Relaxed point defects in CdSn4Te5 (Immm)

Each is one defect in a periodic cell, named by the atoms that it adds and removes. Nearby atoms may have rearranged, and its site needn't be the most stable one. Unless it was free, the lattice is the bulk crystal's, which may come from another functional.

One interstitial H atom (Cd4HSn16Te20), relaxed in r2SCAN+rVV10 with the lattice free:
41
Lattice="0 22.2536 -6.3072 -4.42 -22.2535 -0.0001 0 44.5071 0.0002" pbc="T T T"
Te -2.196 15.628 -6.269
Te -2.196 28.879 -6.258
Te -2.196 37.914 -6.258
Te -2.196 51.165 -6.269
Te -2.196 20.203 -6.241
Te -2.196 24.388 -6.242
Te -2.196 42.404 -6.242
Te -2.196 46.589 -6.241
Te -2.196 11.143 -6.008
Cd -2.196 33.396 -3.611
Sn -2.196 2.214 -3.159
Sn -2.196 6.755 -3.157
Sn -2.196 15.53 -3.157
Sn -2.196 20.072 -3.159
Te -4.404 -4.403 -3.1
Te -4.406 0.016 -3.129
Te -4.408 4.435 -3.1
Te -4.386 8.911 -3.11
Cd -2.196 11.143 -3.149
Te -4.386 13.375 -3.11
Te -0.006 13.375 -3.11
Te -4.408 17.851 -3.1
Te -4.406 22.27 -3.129
Sn -2.196 24.476 -3.148
Te -4.404 26.688 -3.1
Sn -2.196 28.977 -3.139
Sn -2.196 37.815 -3.139
Sn -2.196 42.316 -3.148
Te -0.006 53.418 -3.11
H -2.196 33.396 -1.869
Sn -4.372 -13.36 -0.06
Sn -4.372 -8.862 -0.06
Cd -4.406 0.016 -0.081
Te -2.196 11.143 -0.107
Cd -4.406 22.27 -0.081
Sn -0.021 31.147 -0.06
Sn -0.021 35.646 -0.06
Sn -4.383 4.399 -0.008
Sn -0.009 4.399 -0.008
Sn -4.383 17.887 -0.008
Sn -0.009 17.887 -0.008
